Relaxed structures from a DFT study of these cases:
- Mo(C6H6)2 adsorbed on a full inhibitor layer of bis(dimethylamino)dimethylsilane (bound by SiMe2(NMe2)2 → SiC4H12N* + C2H6N*; 1.3 per nm²) on bare W(110)
- the reaction Mo(C6H6)2 → C12H11Mo* + H* (by C-H scission) at a full inhibitor layer of bis(dimethylamino)dimethylsilane (bound by SiMe2(NMe2)2 → SiC4H12N* + C2H6N*; 1.3 per nm²) on bare W(110)
- Mo(C6H6)2 adsorbed on a full inhibitor layer of bis(dimethylamino)dimethylsilane (bound by SiMe2(NMe2)2 → SiC4H12N* + C2H6N*; 1.3 per nm²), less one molecule per cell, on bare W(110)
- the reaction Mo(C6H6)2 → C12H11Mo* + H* (by C-H scission) at a full inhibitor layer of bis(dimethylamino)dimethylsilane (bound by SiMe2(NMe2)2 → SiC4H12N* + C2H6N*; 1.3 per nm²), less one molecule per cell, on bare W(110)

They can include metastable forms and reference structures, such as a clean host or a free molecule. Learned potentials proposed many of the starting structures, and made any amorphous part.

A slab (C24H48MoN4Si2W84), relaxed in r2SCAN+rVV10 with the first 42 atoms held:
163
Lattice="12.9382 0 0 -5.9863 11.47 0 0 0 30" pbc="T T F"
W 3.862 0.273 6
W 11.586 0.819 6
W 6.373 1.365 6
W 1.159 1.912 6
W 8.883 2.458 6
W 3.669 3.004 6
W -1.545 3.55 6
W 6.179 4.096 6
W 0.965 4.643 6
W 8.69 5.189 6
W 3.476 5.735 6
W -1.738 6.281 6
W 5.986 6.827 6
W 0.772 7.374 6
W 8.497 7.92 6
W 3.283 8.466 6
W -1.931 9.012 6
W 5.793 9.558 6
W 0.579 10.104 6
W -4.635 10.651 6
W 3.09 11.197 6
W 0 0 8.235
W 7.724 0.546 8.235
W 2.51 1.092 8.235
W 10.235 1.639 8.235
W 5.021 2.185 8.235
W -0.193 2.731 8.235
W 7.531 3.277 8.235
W 2.317 3.823 8.235
W 10.042 4.37 8.235
W 4.828 4.916 8.235
W -0.386 5.462 8.235
W 7.338 6.008 8.235
W 2.124 6.554 8.235
W -3.09 7.101 8.235
W 4.635 7.647 8.235
W -0.579 8.193 8.235
W 7.145 8.739 8.235
W 1.931 9.285 8.235
W -3.283 9.832 8.235
W 4.441 10.378 8.235
W -0.772 10.924 8.235
W 3.87 0.271 10.447
W -1.544 3.55 10.449
W 11.575 0.797 10.473
W 6.38 1.38 10.495
W 1.151 1.931 10.464
W 8.875 2.442 10.478
W 3.667 2.993 10.48
W 6.184 4.1 10.491
W 0.972 4.644 10.476
W 8.689 5.198 10.486
W 3.47 5.717 10.479
W -1.728 6.297 10.473
W 5.989 6.835 10.465
W 0.788 7.382 10.458
W 8.484 7.908 10.48
W 3.3 8.479 10.469
W -1.932 9.004 10.47
W 5.79 9.556 10.472
W 0.573 10.108 10.471
W -4.64 10.65 10.465
W 3.075 11.191 10.488
W 2.501 1.095 12.642
W 10.24 1.633 12.592
W -0.199 2.697 12.599
W 10.1 4.378 12.579
W 4.793 4.918 12.589
W -0.359 5.456 12.584
W 2.106 6.583 12.611
W 4.643 7.632 12.598
W 7.163 8.711 12.627
W 1.894 9.281 12.648
W -3.309 9.862 12.594
W -0.792 10.935 12.579
W 6.951 11.46 12.616
W 7.727 0.578 12.742
W 5.006 2.201 12.692
W 7.5 3.31 12.702
W 7.423 6.015 12.723
W -3.048 7.093 12.727
W -0.604 8.221 12.717
W 2.294 3.836 12.804
W 4.463 10.376 12.779
N 7.615 4.654 14.469
N -1.842 7.744 14.473
H 9.772 4.597 14.716
H 7.689 1.439 14.765
H -2.904 9.605 14.77
Si 2.99 2.003 14.934
H 5.566 4.609 14.936
H -1.072 5.817 14.883
Si 2.503 10.351 14.873
H 5.588 2.356 14.987
N 4.347 10.336 15.047
H 0.269 2.717 15.11
N 2.176 3.667 15.09
H 4.31 8.221 15.215
H 10.674 0.936 15.348
C 8.826 4.613 15.292
C -2.278 8.871 15.309
C 6.52 4.788 15.437
C -1.295 6.752 15.411
H 5.905 8.97 15.428
C 7.904 0.597 15.472
H 0.265 4.462 15.461
H 3.833 4.902 15.537
C 0.808 3.53 15.618
C 4.841 9.08 15.643
H 6.088 11.367 15.61
C 4.738 2.115 15.651
H -1.421 9.438 15.703
H 2.261 5.659 15.754
C 5.004 11.443 15.754
H 8.829 3.715 15.925
C 2.82 4.724 15.881
H 8.905 5.501 15.934
H 6.502 5.795 15.869
H -0.377 7.121 15.885
H 6.981 0.444 16.031
H 8.659 1.019 16.141
H 4.942 1.12 16.053
H 1.143 0.771 16.167
H 6.615 4.053 16.247
H -2.026 6.508 16.197
H 2.123 8.223 16.184
H -2.88 8.515 16.152
C 2.199 0.983 16.331
C 1.876 9.277 16.31
H 0.787 9.365 16.333
H 2.73 0.03 16.39
H 8.07 7.418 16.37
H 4.779 2.836 16.472
H -4.762 9.888 16.478
H 0.827 3.298 16.691
H 4.692 9.078 16.731
H 4.786 11.4 16.831
H 2.832 4.46 16.949
H 2.319 1.489 17.299
C 7.694 7.926 17.253
C 7.754 9.337 17.309
H 2.27 9.628 17.272
H -1.351 8.248 17.911
H 7.093 6.112 18.287
C 7.126 7.194 18.324
C 7.241 10.027 18.433
H -5.635 11.108 18.477
C -1.894 8.331 18.844
H -1.827 10.499 18.873
H -2.166 6.188 19.065
Mo -4.16 8.518 19.185
C 6.608 7.882 19.449
C -2.157 9.607 19.394
C -2.348 7.162 19.503
C 6.664 9.298 19.503
H 6.179 7.327 20.275
H 6.281 9.82 20.372
C -2.867 9.719 20.615
C -3.046 7.272 20.731
H -3.091 10.696 21.027
H 9.54 6.381 21.237
C -3.302 8.549 21.287
H -3.858 8.633 22.213

A slab (C24H48MoN4Si2W84), relaxed in r2SCAN+rVV10 with the first 42 atoms held:
163
Lattice="12.9382 0 0 -5.9863 11.47 0 0 0 30" pbc="T T F"
W 3.862 0.273 6
W 11.586 0.819 6
W 6.373 1.365 6
W 1.159 1.912 6
W 8.883 2.458 6
W 3.669 3.004 6
W -1.545 3.55 6
W 6.179 4.096 6
W 0.965 4.643 6
W 8.69 5.189 6
W 3.476 5.735 6
W -1.738 6.281 6
W 5.986 6.827 6
W 0.772 7.374 6
W 8.497 7.92 6
W 3.283 8.466 6
W -1.931 9.012 6
W 5.793 9.558 6
W 0.579 10.104 6
W -4.635 10.651 6
W 3.09 11.197 6
W 0 0 8.235
W 7.724 0.546 8.235
W 2.51 1.092 8.235
W 10.235 1.639 8.235
W 5.021 2.185 8.235
W -0.193 2.731 8.235
W 7.531 3.277 8.235
W 2.317 3.823 8.235
W 10.042 4.37 8.235
W 4.828 4.916 8.235
W -0.386 5.462 8.235
W 7.338 6.008 8.235
W 2.124 6.554 8.235
W -3.09 7.101 8.235
W 4.635 7.647 8.235
W -0.579 8.193 8.235
W 7.145 8.739 8.235
W 1.931 9.285 8.235
W -3.283 9.832 8.235
W 4.441 10.378 8.235
W -0.772 10.924 8.235
W 3.869 0.272 10.448
W -1.543 3.55 10.449
W 11.574 0.796 10.473
W 6.38 1.38 10.496
W 1.151 1.931 10.465
W 8.874 2.443 10.478
W 3.668 2.993 10.48
W 6.184 4.101 10.492
W 0.972 4.644 10.475
W 8.688 5.198 10.487
W 3.471 5.717 10.479
W -1.729 6.297 10.473
W 5.989 6.835 10.465
W 0.789 7.382 10.457
W 8.484 7.908 10.481
W 3.3 8.479 10.468
W -1.933 9.004 10.469
W 5.79 9.556 10.473
W 0.573 10.109 10.469
W -4.64 10.65 10.466
W 3.075 11.191 10.488
W 2.5 1.096 12.642
W 10.238 1.631 12.592
W -0.199 2.696 12.599
W 10.1 4.378 12.578
W 4.793 4.919 12.589
W -0.359 5.455 12.583
W 2.107 6.583 12.609
W 4.644 7.631 12.598
W 7.163 8.711 12.628
W 1.894 9.28 12.647
W -3.309 9.863 12.596
W -0.792 10.936 12.577
W 6.95 11.459 12.618
W 7.726 0.578 12.741
W 5.006 2.203 12.693
W 7.499 3.31 12.704
W 7.425 6.014 12.724
W -3.045 7.096 12.728
W -0.601 8.22 12.711
W 2.294 3.837 12.804
W 4.462 10.375 12.781
N 7.633 4.651 14.471
N -1.831 7.746 14.469
H 9.798 4.58 14.699
H 7.682 1.426 14.772
H -2.958 9.56 14.789
Si 2.989 2.013 14.933
H -1.069 5.816 14.874
Si 2.492 10.336 14.877
H 5.586 2.367 14.993
H 5.59 4.651 14.965
N 4.337 10.327 15.048
H 0.267 2.739 15.115
N 2.179 3.678 15.089
H 4.3 8.213 15.215
H 10.649 0.929 15.35
C 8.853 4.595 15.279
C -2.228 8.898 15.293
C -1.279 6.754 15.404
H 5.896 8.958 15.428
C 7.889 0.58 15.476
H 0.275 4.482 15.468
C 6.554 4.792 15.457
H 3.843 4.905 15.527
C 0.813 3.548 15.622
C 4.832 9.071 15.643
H -1.365 9.525 15.558
H 6.07 11.371 15.615
C 4.736 2.126 15.655
H 2.276 5.672 15.744
C 4.985 11.438 15.757
H 8.858 3.692 15.904
C 2.83 4.735 15.874
H 8.944 5.477 15.927
H 6.572 5.789 15.913
H -0.352 7.116 15.865
H 6.958 0.425 16.023
H 4.939 1.132 16.061
H 1.128 0.802 16.158
H 8.634 0.997 16.158
H -2.001 6.514 16.197
H 2.128 8.213 16.202
H -2.721 8.569 16.215
C 2.188 0.994 16.324
H 6.643 4.037 16.25
C 1.875 9.266 16.323
H -4.872 9.892 16.335
H 2.697 0.03 16.377
H 8.308 7.433 16.401
H 0.785 9.347 16.355
H 4.774 2.849 16.475
H 0.835 3.315 16.695
H 4.682 9.069 16.731
H 4.763 11.394 16.834
H 2.844 4.475 16.942
C 7.758 9.351 17.223
H 2.314 1.49 17.295
C 7.899 7.945 17.265
H 2.272 9.625 17.281
H -1.591 10.363 17.886
H -1.233 7.896 18.027
C 7.195 10.041 18.323
H 7.103 11.121 18.295
H 7.619 6.145 18.447
C 7.494 7.221 18.412
C -1.737 8.414 18.833
C -1.935 9.814 18.756
Mo -3.978 8.841 19.096
C 6.926 7.909 19.513
C 6.772 9.317 19.467
H 3.225 0.095 19.737
C -2.593 10.497 19.807
H -2.064 6.618 20.009
C -2.201 7.692 19.959
H 6.346 9.842 20.314
H 6.616 7.36 20.394
C -3.047 9.777 20.941
C -2.852 8.375 21.016
H -3.556 10.296 21.743
H -3.214 7.825 21.876

A slab (C24H48MoN4Si2W84), relaxed in r2SCAN+rVV10 with the first 42 atoms held:
163
Lattice="12.9382 0 0 -5.9863 11.47 0 0 0 30" pbc="T T F"
W 3.862 0.273 6
W 11.586 0.819 6
W 6.373 1.365 6
W 1.159 1.912 6
W 8.883 2.458 6
W 3.669 3.004 6
W -1.545 3.55 6
W 6.179 4.096 6
W 0.965 4.643 6
W 8.69 5.189 6
W 3.476 5.735 6
W -1.738 6.281 6
W 5.986 6.827 6
W 0.772 7.374 6
W 8.497 7.92 6
W 3.283 8.466 6
W -1.931 9.012 6
W 5.793 9.558 6
W 0.579 10.104 6
W -4.635 10.651 6
W 3.09 11.197 6
W 0 0 8.235
W 7.724 0.546 8.235
W 2.51 1.092 8.235
W 10.235 1.639 8.235
W 5.021 2.185 8.235
W -0.193 2.731 8.235
W 7.531 3.277 8.235
W 2.317 3.823 8.235
W 10.042 4.37 8.235
W 4.828 4.916 8.235
W -0.386 5.462 8.235
W 7.338 6.008 8.235
W 2.124 6.554 8.235
W -3.09 7.101 8.235
W 4.635 7.647 8.235
W -0.579 8.193 8.235
W 7.145 8.739 8.235
W 1.931 9.285 8.235
W -3.283 9.832 8.235
W 4.441 10.378 8.235
W -0.772 10.924 8.235
W -1.933 9.002 10.449
W 0.569 10.102 10.448
W 3.873 0.279 10.452
W 11.566 0.803 10.48
W 6.377 1.373 10.477
W 1.156 1.929 10.471
W 8.893 2.479 10.499
W 3.668 2.99 10.486
W -1.546 3.552 10.473
W 6.187 4.099 10.482
W 0.964 4.63 10.466
W 8.703 5.199 10.492
W 3.47 5.711 10.459
W -1.74 6.274 10.502
W 5.999 6.836 10.466
W 0.787 7.374 10.455
W 8.486 7.907 10.488
W 3.302 8.476 10.459
W 5.793 9.561 10.472
W -4.647 10.643 10.468
W 3.076 11.195 10.482
W 7.705 0.548 12.638
W 10.22 1.651 12.618
W -0.198 2.717 12.608
W 7.515 3.295 12.631
W 4.817 4.917 12.58
W -0.369 5.417 12.606
W 2.12 6.555 12.584
W 4.585 7.658 12.558
W -3.314 9.853 12.567
W -0.788 10.921 12.57
W -5.976 11.456 12.599
W 2.499 1.085 12.655
W 5.023 2.182 12.725
W 7.311 6.047 12.708
W -2.989 7.123 12.691
W -0.546 8.225 12.679
W 7.124 8.73 12.719
W 1.935 9.279 12.665
W 2.318 3.819 12.788
W 4.424 10.384 12.786
W 10.049 4.359 12.879
H 9.022 5.798 13.708
N 7.056 7.333 14.483
N -1.584 7.732 14.461
H -0.914 5.719 14.7
H 5.874 2.423 14.755
H 5 6.826 14.818
Si 3.225 2.075 14.868
H -3.944 8.024 14.882
H -2.281 9.704 14.884
H 9.756 1.251 15.009
Si 2.654 10.022 14.982
N 4.406 10.694 14.994
N 2.476 3.749 15.081
C 9.716 3.94 15.094
H 7.539 4.078 15.069
H 7.478 0.826 15.214
H 4.262 4.837 15.236
H 11.498 0.98 15.309
C -1.051 6.652 15.284
C 5.976 6.797 15.326
H 0.573 2.904 15.376
C 8.14 7.625 15.419
C -1.785 8.861 15.384
H 5.376 8.904 15.435
C 10.491 0.588 15.491
C 5.026 2.252 15.461
C 8.412 3.742 15.648
H 2.792 5.769 15.559
H 6.181 5.751 15.588
H 6.39 10.333 15.575
H -1.167 3.848 15.744
H 0.685 4.654 15.669
C 3.279 4.798 15.705
H -0.092 6.935 15.738
C 1.196 3.699 15.792
H -0.821 9.226 15.761
C 5.389 9.928 15.764
C 1.619 11.375 15.802
H 0.62 10.955 15.944
H 5.281 1.331 15.986
C 10.754 3.625 16.024
H 8.449 6.716 15.954
H -1.764 6.35 16.066
H 3.332 7.864 16.11
H 1.448 0.831 16.17
H 5.089 3.092 16.158
H 7.814 8.377 16.154
H -2.393 8.557 16.242
H 3.026 0.056 16.268
C 2.515 1.021 16.283
H 5.892 7.346 16.273
C 2.663 8.694 16.335
H 1.651 8.287 16.41
H 10.289 0.602 16.564
H 8.002 0.204 16.777
C 8.167 3.011 16.839
H 3.402 4.618 16.784
H 5.173 9.982 16.84
H 1.348 3.508 16.864
H 7.15 2.793 17.144
C 10.56 2.907 17.231
H 2.701 1.49 17.257
H 2.933 9.112 17.311
C 9.247 2.543 17.622
Mo 9.387 4.758 17.613
H -3.433 7.887 17.687
H 11.413 2.587 17.821
H 7.265 6.94 18.199
C -3.504 6.985 18.278
H 9.075 1.943 18.508
H -1.352 6.757 18.475
C 8.157 6.451 18.573
C -2.323 6.344 18.72
C 8.047 5.272 19.344
C -2.426 5.173 19.508
H 7.076 4.853 19.574
C 9.23 4.648 19.827
H -1.533 4.664 19.852
H 9.156 3.729 20.397

A slab (C24H48MoN4Si2W84), relaxed in r2SCAN+rVV10 with the first 42 atoms held:
163
Lattice="12.9382 0 0 -5.9863 11.47 0 0 0 30" pbc="T T F"
W 3.862 0.273 6
W 11.586 0.819 6
W 6.373 1.365 6
W 1.159 1.912 6
W 8.883 2.458 6
W 3.669 3.004 6
W -1.545 3.55 6
W 6.179 4.096 6
W 0.965 4.643 6
W 8.69 5.189 6
W 3.476 5.735 6
W -1.738 6.281 6
W 5.986 6.827 6
W 0.772 7.374 6
W 8.497 7.92 6
W 3.283 8.466 6
W -1.931 9.012 6
W 5.793 9.558 6
W 0.579 10.104 6
W -4.635 10.651 6
W 3.09 11.197 6
W 0 0 8.235
W 7.724 0.546 8.235
W 2.51 1.092 8.235
W 10.235 1.639 8.235
W 5.021 2.185 8.235
W -0.193 2.731 8.235
W 7.531 3.277 8.235
W 2.317 3.823 8.235
W 10.042 4.37 8.235
W 4.828 4.916 8.235
W -0.386 5.462 8.235
W 7.338 6.008 8.235
W 2.124 6.554 8.235
W -3.09 7.101 8.235
W 4.635 7.647 8.235
W -0.579 8.193 8.235
W 7.145 8.739 8.235
W 1.931 9.285 8.235
W -3.283 9.832 8.235
W 4.441 10.378 8.235
W -0.772 10.924 8.235
W -1.933 9.002 10.449
W 0.569 10.101 10.448
W 3.873 0.279 10.452
W 11.566 0.803 10.48
W 6.377 1.373 10.477
W 1.156 1.929 10.47
W 8.893 2.479 10.499
W 3.668 2.99 10.485
W -1.547 3.552 10.473
W 6.187 4.099 10.482
W 0.964 4.63 10.466
W 8.703 5.199 10.492
W 3.47 5.711 10.459
W -1.74 6.274 10.502
W 5.998 6.836 10.466
W 0.787 7.374 10.456
W 8.486 7.907 10.488
W 3.301 8.476 10.46
W 5.793 9.561 10.472
W -4.647 10.642 10.468
W 3.076 11.195 10.482
W 7.704 0.548 12.638
W 10.22 1.651 12.619
W -0.198 2.717 12.607
W 7.515 3.294 12.631
W 4.817 4.917 12.58
W -0.369 5.417 12.606
W 2.12 6.555 12.584
W 4.585 7.658 12.558
W -3.314 9.853 12.567
W -0.788 10.922 12.57
W -5.976 11.456 12.599
W 2.499 1.085 12.654
W 5.023 2.182 12.725
W 7.311 6.047 12.708
W -2.989 7.123 12.691
W -0.547 8.225 12.68
W 7.124 8.73 12.719
W 1.935 9.279 12.666
W 2.317 3.819 12.788
W 4.424 10.384 12.785
W 10.049 4.36 12.878
H 9.022 5.797 13.709
N 7.055 7.334 14.482
N -1.586 7.734 14.462
H -0.911 5.724 14.704
H 5.872 2.421 14.756
H 4.999 6.826 14.815
Si 3.224 2.075 14.867
H -3.946 8.024 14.881
H -2.294 9.703 14.884
H 9.751 1.251 15.006
Si 2.658 10.018 14.984
N 4.408 10.695 14.993
N 2.477 3.749 15.081
C 9.714 3.939 15.094
H 7.536 4.075 15.067
H 7.477 0.819 15.223
H 4.265 4.834 15.235
H 11.494 0.986 15.304
C -1.053 6.656 15.288
C 5.974 6.798 15.325
H 0.572 2.908 15.376
C 8.139 7.626 15.418
C -1.79 8.863 15.382
H 5.387 8.91 15.435
C 10.489 0.591 15.488
C 5.024 2.248 15.462
C 8.409 3.738 15.646
H 2.797 5.768 15.559
H 6.18 5.754 15.589
H 6.393 10.345 15.575
H -1.171 3.855 15.748
H 0.687 4.658 15.669
C 3.282 4.797 15.704
H -0.096 6.943 15.743
C 1.196 3.701 15.792
H -0.827 9.235 15.755
C 5.394 9.934 15.764
C 1.621 11.367 15.809
H 5.278 1.325 15.985
C 10.751 3.628 16.026
H 8.448 6.716 15.952
H 0.623 10.945 15.951
H -1.767 6.354 16.068
H 3.343 7.859 16.105
H 1.439 0.832 16.158
H 5.088 3.086 16.162
H 7.813 8.376 16.154
H -2.392 8.558 16.245
H 3.014 0.051 16.258
C 2.507 1.018 16.275
H 5.887 7.35 16.27
C 2.674 8.688 16.334
H 1.662 8.279 16.411
H 10.288 0.606 16.561
H 8.004 0.193 16.785
C 8.164 3.004 16.835
H 3.406 4.616 16.783
H 5.178 9.988 16.84
H 1.347 3.51 16.864
H 7.147 2.78 17.136
C 10.557 2.911 17.233
H 2.692 1.483 17.251
H 2.946 9.104 17.31
C 9.245 2.54 17.62
Mo 9.373 4.756 17.611
H -3.439 7.881 17.69
H 11.41 2.598 17.826
H 7.251 6.935 18.18
C -3.518 6.979 18.282
H 9.073 1.94 18.506
H -1.368 6.75 18.503
C 8.139 6.447 18.565
C -2.342 6.338 18.737
C 8.021 5.269 19.336
C -2.455 5.164 19.519
H 7.047 4.851 19.559
C 9.198 4.64 19.825
H -1.566 4.65 19.866
H 9.118 3.72 20.392

A slab (C24H48MoN4Si2W84), relaxed in r2SCAN+rVV10 with the first 42 atoms held:
163
Lattice="12.9382 0 0 -5.9863 11.47 0 0 0 30" pbc="T T F"
W 3.862 0.273 6
W 11.586 0.819 6
W 6.373 1.365 6
W 1.159 1.912 6
W 8.883 2.458 6
W 3.669 3.004 6
W -1.545 3.55 6
W 6.179 4.096 6
W 0.965 4.643 6
W 8.69 5.189 6
W 3.476 5.735 6
W -1.738 6.281 6
W 5.986 6.827 6
W 0.772 7.374 6
W 8.497 7.92 6
W 3.283 8.466 6
W -1.931 9.012 6
W 5.793 9.558 6
W 0.579 10.104 6
W -4.635 10.651 6
W 3.09 11.197 6
W 0 0 8.235
W 7.724 0.546 8.235
W 2.51 1.092 8.235
W 10.235 1.639 8.235
W 5.021 2.185 8.235
W -0.193 2.731 8.235
W 7.531 3.277 8.235
W 2.317 3.823 8.235
W 10.042 4.37 8.235
W 4.828 4.916 8.235
W -0.386 5.462 8.235
W 7.338 6.008 8.235
W 2.124 6.554 8.235
W -3.09 7.101 8.235
W 4.635 7.647 8.235
W -0.579 8.193 8.235
W 7.145 8.739 8.235
W 1.931 9.285 8.235
W -3.283 9.832 8.235
W 4.441 10.378 8.235
W -0.772 10.924 8.235
W 8.709 5.185 10.448
W 8.5 7.882 10.419
W -4.617 10.637 10.44
W 3.878 0.293 10.475
W 11.572 0.814 10.45
W 6.361 1.356 10.454
W 1.169 1.915 10.48
W 8.883 2.457 10.468
W 3.66 3.011 10.488
W -1.548 3.541 10.464
W 6.173 4.108 10.482
W 0.968 4.635 10.47
W 3.473 5.747 10.497
W -1.73 6.277 10.482
W 5.984 6.842 10.477
W 0.788 7.387 10.502
W 3.278 8.486 10.486
W -1.927 9.001 10.486
W 5.78 9.558 10.473
W 0.564 10.081 10.505
W 3.071 11.193 10.458
W -3.268 9.811 12.537
W 7.674 0.554 12.576
W 10.142 1.677 12.648
W -0.177 2.706 12.605
W 7.467 3.245 12.562
W 4.816 4.946 12.622
W -0.375 5.409 12.594
W 2.113 6.589 12.617
W 7.233 8.747 12.616
W -5.958 11.461 12.648
W 2.498 1.113 12.658
W 10.045 4.321 12.689
W 7.416 6.034 12.707
W -3.036 7.017 12.687
W 4.438 10.405 12.655
W -0.816 10.95 12.704
W 4.938 2.255 12.793
W 2.309 3.838 12.802
W 4.682 7.71 12.767
W -0.599 8.195 12.826
W 1.911 9.305 12.796
C 5.75 6.213 14.367
C 1.114 0.453 14.509
C -0.172 1.16 14.461
N 9.788 3.074 14.516
N -1.944 7.281 14.502
H 4.842 0.286 14.61
H -0.094 2.271 14.619
H 7.609 2.731 14.591
H 7.445 4.937 14.624
H -1.067 5.329 14.566
H 5.142 5.265 14.576
H 2.005 1.135 14.657
Mo 5.928 9.543 14.689
H 7.423 0.508 14.786
C 7.141 5.974 14.842
H 10.697 0.905 15.05
H 4.026 7.411 14.954
C 5.119 7.419 14.998
Si 0.134 9.387 14.968
N 1.892 9.915 15.031
C 11.673 0.45 15.148
H -3.805 8.09 15.099
H 9.122 0.107 15.219
C 8.507 2.962 15.215
N 2.507 3.96 15.187
H 3.612 5.743 15.205
C -1.187 6.248 15.195
Si 4.055 2.861 15.251
H -1.23 3.499 15.293
H 1.86 5.965 15.268
H -3.934 10.148 15.334
C -4.859 10.706 15.33
C -0.807 10.975 15.351
C 2.095 11.312 15.378
H -0.21 6.583 15.532
C -2.774 8.046 15.454
C 10.708 3.293 15.643
C 2.705 5.345 15.616
H -2.412 9.061 15.588
H 3.77 9.434 15.735
H 8.296 3.855 15.81
H 0.499 4.101 15.755
H 2.593 8.098 15.838
H 8.524 2.125 15.924
H -1.727 10.711 15.866
H 5.767 0.107 16.043
H 1.181 2.467 15.957
C 1.384 3.526 16.035
C 2.731 9.168 15.958
H -1.738 5.864 16.059
C 7.556 6.418 16.125
H 10.365 4.142 16.242
H 10.732 2.428 16.318
H 5.717 4.651 16.276
C 5.647 7.91 16.264
C 5.927 11.145 16.317
H 7.82 0.034 16.43
H 2.85 0.779 16.397
H -2.79 7.565 16.436
C 7.191 10.515 16.4
C 5.218 3.72 16.519
C 3.497 1.621 16.631
H 8.452 5.979 16.553
H 6.004 2.987 16.736
H 2.759 5.425 16.712
C 0.035 8.638 16.739
C 6.822 7.32 16.826
H 0.684 7.782 16.927
H 4.942 8.338 16.971
H -0.971 8.361 17.036
H 2.525 9.444 16.999
H 4.397 1.221 17.095
H 1.6 3.742 17.089
H 5.165 11.005 17.076
H 7.435 9.836 17.205
H 3.002 2.21 17.407
H 0.352 9.443 17.412
H 4.671 3.874 17.456
H 7.106 7.591 17.837

A slab (C18H30MoN2SiW84), relaxed in r2SCAN+rVV10 with the first 42 atoms held:
136
Lattice="12.9382 0 0 -5.9863 11.47 0 0 0 25" pbc="T T F"
W 3.862 0.273 6
W 11.586 0.819 6
W 6.373 1.365 6
W 1.159 1.912 6
W 8.883 2.458 6
W 3.669 3.004 6
W -1.545 3.55 6
W 6.179 4.096 6
W 0.965 4.643 6
W 8.69 5.189 6
W 3.476 5.735 6
W -1.738 6.281 6
W 5.986 6.827 6
W 0.772 7.374 6
W 8.497 7.92 6
W 3.283 8.466 6
W -1.931 9.012 6
W 5.793 9.558 6
W 0.579 10.104 6
W -4.635 10.651 6
W 3.09 11.197 6
W 0 0 8.235
W 7.724 0.546 8.235
W 2.51 1.092 8.235
W 10.235 1.639 8.235
W 5.021 2.185 8.235
W -0.193 2.731 8.235
W 7.531 3.277 8.235
W 2.317 3.823 8.235
W 10.042 4.37 8.235
W 4.828 4.916 8.235
W -0.386 5.462 8.235
W 7.338 6.008 8.235
W 2.124 6.554 8.235
W -3.09 7.101 8.235
W 4.635 7.647 8.235
W -0.579 8.193 8.235
W 7.145 8.739 8.235
W 1.931 9.285 8.235
W -3.283 9.832 8.235
W 4.441 10.378 8.235
W -0.772 10.924 8.235
W 1.13 1.95 10.44
W 3.659 2.973 10.446
W 3.878 0.258 10.463
W 11.578 0.816 10.488
W 6.397 1.339 10.483
W 8.885 2.442 10.466
W -1.543 3.568 10.471
W 6.189 4.095 10.48
W 0.958 4.645 10.483
W 8.69 5.191 10.479
W 3.462 5.714 10.487
W -1.744 6.31 10.456
W 5.994 6.831 10.466
W 0.792 7.365 10.475
W 8.501 7.925 10.486
W 3.291 8.464 10.484
W -1.909 9.032 10.474
W 5.786 9.547 10.467
W 0.582 10.109 10.48
W -4.654 10.669 10.452
W 3.084 11.183 10.488
W 12.899 0.001 12.582
W 2.444 1.085 12.604
W 10.232 1.657 12.596
W 5.046 2.206 12.62
W 10.046 4.375 12.583
W 4.851 4.909 12.592
W -0.411 5.48 12.61
W 4.65 7.598 12.614
W -0.532 8.24 12.63
W 7.125 8.708 12.634
W 7.721 0.579 12.715
W -0.211 2.745 12.737
W 7.516 3.31 12.718
W 7.405 6.017 12.726
W 2.175 6.536 12.704
W -3.095 7.115 12.653
W 1.957 9.278 12.665
W -3.382 9.817 12.696
W 2.398 3.805 12.751
W 4.463 10.37 12.771
W -0.82 10.965 12.799
C 0.313 4.341 14.443
N 7.507 4.648 14.478
C -2.667 8.694 14.477
C -1.313 9.344 14.505
Mo 3.516 1.653 14.626
C 1.735 4.811 14.567
H -0.414 5.214 14.623
H 7.516 1.419 14.81
H 9.639 4.623 14.791
H -2.7 7.628 14.817
H -0.491 8.637 14.793
H 5.419 4.817 14.861
H 1.843 5.853 14.949
C -3.802 9.53 14.928
Si 2.618 10.465 14.855
N 4.455 10.455 15.054
C -1.147 10.664 15.14
H 10.754 1.07 15.212
C -0.13 3.152 15.159
C 2.671 3.827 15.215
H 8.22 8.994 15.17
H -1.195 3.039 15.318
H 4.506 8.351 15.322
H 12.188 0.081 15.447
C 6.361 4.658 15.398
C 8.688 4.653 15.351
C 7.996 0.692 15.508
H 6.052 9.176 15.542
H -0.167 10.867 15.541
H 3.586 4.29 15.573
C 11.111 0.138 15.654
C 4.976 9.252 15.724
C -3.547 10.717 15.688
H 6.267 3.707 15.942
C -2.26 11.224 15.882
H 8.813 1.249 15.969
C 0.752 2.484 16.022
H 8.675 3.782 16.02
H 8.73 5.569 15.956
H 2.329 8.253 16.045
C 2.101 2.816 16.098
H 6.46 5.484 16.117
C 2.025 9.283 16.229
H 7.235 0.504 16.271
H 0.937 9.299 16.303
H -4.37 11.141 16.252
H 10.957 0.165 16.744
H 0.355 1.731 16.694
H 3.932 0.352 16.77
H 4.791 9.3 16.806
H 2.666 2.504 16.974
H 2.427 9.603 17.198
